Relaxed structures: H4NF

In H4NF, a fraction x of the N atoms was replaced by P. Every composition used one cell of 12 atoms with 2 of these sites, and the atoms and the lattice relaxed.

H4NF (P-43m), relaxed in r2SCAN (our DFT code):
{"group": "P-43m", "cell": {"a": 3.261}, "sites": [["F", "1b", 0.5, 0.5, 0.5], ["H", "4e", 0.1834, 0.1834, 0.1834], ["N", "1a", 0, 0, 0]]}

H4NF (P-43m), relaxed in LDA (CP2K):
{"group": "P-43m", "cell": {"a": 3.172}, "sites": [["F", "1b", 0.5, 0.5, 0.5], ["H", "4e", 0.1924, 0.1924, 0.1924], ["N", "1a", 0, 0, 0]]}

H8PNF2 (F-43m), unstable to distortion according to a learned potential, relaxed in PBEsol (our DFT code):
{"group": "F-43m", "cell": {"a": 7.096}, "sites": [["F", "4c", 0.25, 0.25, 0.25], ["F", "4d", 0.25, 0.25, 0.75], ["H", "16e", 0.0855, 0.0855, 0.5855], ["H", "16e", 0.1172, 0.1172, 0.1172], ["N", "4b", 0, 0, 0.5], ["P", "4a", 0, 0, 0]]}

H8PNF2 (F-43m), unstable to distortion according to a learned potential, relaxed in LDA (CP2K):
{"group": "F-43m", "cell": {"a": 6.951}, "sites": [["F", "4c", 0.25, 0.25, 0.25], ["F", "4d", 0.25, 0.25, 0.75], ["H", "16e", 0.0878, 0.0878, 0.5878], ["H", "16e", 0.1191, 0.1191, 0.1191], ["N", "4b", 0, 0, 0.5], ["P", "4a", 0, 0, 0]]}

H4PF (P-43m), relaxed in r2SCAN (our DFT code):
{"group": "P-43m", "cell": {"a": 3.742}, "sites": [["F", "1b", 0.5, 0.5, 0.5], ["H", "4e", 0.2194, 0.2194, 0.2194], ["P", "1a", 0, 0, 0]]}

H4PF (P-43m), relaxed in PBEsol (our DFT code):
{"group": "P-43m", "cell": {"a": 3.698}, "sites": [["F", "1b", 0.5, 0.5, 0.5], ["H", "4e", 0.226, 0.226, 0.7741], ["P", "1a", 0, 0, 0]]}

H4PF (P-43m), relaxed in LDA (CP2K):
{"group": "P-43m", "cell": {"a": 3.632}, "sites": [["F", "1b", 0.5, 0.5, 0.5], ["H", "4e", 0.2299, 0.2299, 0.2299], ["P", "1a", 0, 0, 0]]}
